Relaxed surfaces of BiTiNbO6 (Pna21)

Miller indices refer to the conventional cell with roughly a = 11.0 Å, b = 5.3 Å, c = 7.5 Å. A slab's termination, or an adsorbate's site, needn't be the most stable one. Unless it was free, the lattice is the bulk crystal's, which may come from another functional.

A (210) slab with NH3 added as an adsorbate (Bi8H3NNb8O48Ti8), relaxed in r2SCAN with the first 36 atoms held:
76
Lattice="7.5136 0 0 0 15.3723 0 0 0 22.0435" pbc="T T F"
O 5.652 7.43 5.986
O 4.094 5.153 6.236
O 7.201 5.108 6.283
O 1.875 6.857 6.42
O 1.873 3.596 6.476
Ti 3.914 6.921 6.594
Nb 7.476 6.899 6.603
Bi 5.668 10.28 6.577
O 3.573 8.936 7.015
Nb 3.63 3.482 7.135
O 0.172 8.981 7.071
O 3.49 1.552 7.19
Ti 0.121 3.421 7.166
O 7.032 11.838 7.194
O 0.327 1.575 7.287
O 5.66 3.066 7.291
O 4.302 11.831 7.256
Bi 1.92 0.009 7.761
Bi 5.688 0.93 8.127
O 4.129 6.854 8.437
O 7.225 6.818 8.482
O 1.91 12.805 8.509
O 5.64 9.424 8.586
O 7.239 14.457 8.626
O 4.06 14.448 8.666
Nb 0.043 12.578 8.789
Ti 3.848 12.561 8.781
O 0.474 4.029 8.867
O 3.293 4.032 8.869
Nb 3.628 9.038 8.883
Ti 0.097 9.054 8.894
O 1.868 8.304 9.224
Bi 1.817 5.876 9.423
O 0.528 10.682 9.594
O 3.229 10.726 9.572
O 5.649 12.155 9.652
O 1.888 0.098 9.896
O 6.984 1.525 9.973
O 4.28 1.579 9.959
Bi 5.538 6.36 10.151
O 5.621 3.949 10.306
Nb 7.378 3.218 10.647
Ti 3.85 3.22 10.662
O 4.221 8.23 10.692
O 7.045 8.233 10.684
Ti 0.089 15.064 10.761
Nb 3.797 15.058 10.754
O 0.3 13.18 10.88
O 3.483 13.176 10.919
O 1.875 2.826 10.959
O 5.665 14.822 11.037
O 0.375 5.413 11.071
O 3.447 5.416 11.07
Bi 1.926 11.324 11.41
Bi 5.677 12.254 11.778
O 0.534 0.421 12.295
O 1.903 9.196 12.263
O 4.082 10.686 12.263
O 3.268 0.416 12.357
Ti 3.879 8.849 12.386
Nb 7.383 8.782 12.411
O 7.248 10.715 12.363
O 3.932 3.268 12.484
O 7.31 3.332 12.517
Bi 1.897 1.978 12.948
Ti 0.165 5.366 12.895
Nb 3.728 5.376 12.999
O 5.659 5.477 12.973
O 5.624 8.673 13.087
O 0.344 7.129 13.324
O 3.442 7.155 13.316
O 1.846 4.834 13.529
H 4.701 3.745 15.028
N 4.172 4.601 15.156
H 3.331 4.402 15.684
H 4.745 5.255 15.675

A (210) slab with NH3 added as an adsorbate (Bi8H3NNb8O48Ti8), relaxed in r2SCAN with the first 36 atoms held:
76
Lattice="7.5136 0 0 0 15.3723 0 0 0 22.0435" pbc="T T F"
O 5.652 7.43 5.986
O 4.094 5.153 6.236
O 7.201 5.108 6.283
O 1.875 6.857 6.42
O 1.873 3.596 6.476
Ti 3.914 6.921 6.594
Nb 7.476 6.899 6.603
Bi 5.668 10.28 6.577
O 3.573 8.936 7.015
Nb 3.63 3.482 7.135
O 0.172 8.981 7.071
O 3.49 1.552 7.19
Ti 0.121 3.421 7.166
O 7.032 11.838 7.194
O 0.327 1.575 7.287
O 5.66 3.066 7.291
O 4.302 11.831 7.256
Bi 1.92 0.009 7.761
Bi 5.688 0.93 8.127
O 4.129 6.854 8.437
O 7.225 6.818 8.482
O 1.91 12.805 8.509
O 5.64 9.424 8.586
O 7.239 14.457 8.626
O 4.06 14.448 8.666
Nb 0.043 12.578 8.789
Ti 3.848 12.561 8.781
O 0.474 4.029 8.867
O 3.293 4.032 8.869
Nb 3.628 9.038 8.883
Ti 0.097 9.054 8.894
O 1.868 8.304 9.224
Bi 1.817 5.876 9.423
O 0.528 10.682 9.594
O 3.229 10.726 9.572
O 5.649 12.155 9.652
O 1.894 0.097 9.896
O 4.287 1.568 9.949
O 6.99 1.539 9.981
Bi 5.609 6.366 10.137
O 5.619 3.952 10.313
Ti 3.854 3.198 10.636
Nb 7.383 3.24 10.672
O 4.239 8.237 10.685
O 7.057 8.226 10.684
Nb 3.803 15.049 10.753
Ti 0.096 15.075 10.762
O 0.301 13.183 10.878
O 3.487 13.169 10.92
O 1.89 2.822 10.955
O 3.446 5.462 11.02
O 5.668 14.822 11.036
O 0.376 5.385 11.109
Bi 1.94 11.324 11.41
Bi 5.681 12.255 11.777
O 0.554 0.414 12.297
O 1.905 9.196 12.254
O 4.085 10.69 12.269
O 3.288 0.416 12.355
Ti 3.888 8.841 12.38
Nb 7.394 8.784 12.412
O 7.249 10.705 12.36
O 3.94 3.295 12.463
O 7.337 3.304 12.539
Bi 1.922 1.979 12.95
Nb 3.711 5.397 12.879
Ti 0.186 5.348 13.031
O 5.605 5.475 12.973
O 5.641 8.665 13.086
O 0.357 7.115 13.343
O 3.427 7.178 13.283
O 1.944 4.826 13.56
H 6.572 3.878 14.982
N 7.098 4.737 15.099
H 6.486 5.444 15.486
H 0.36 4.579 15.73
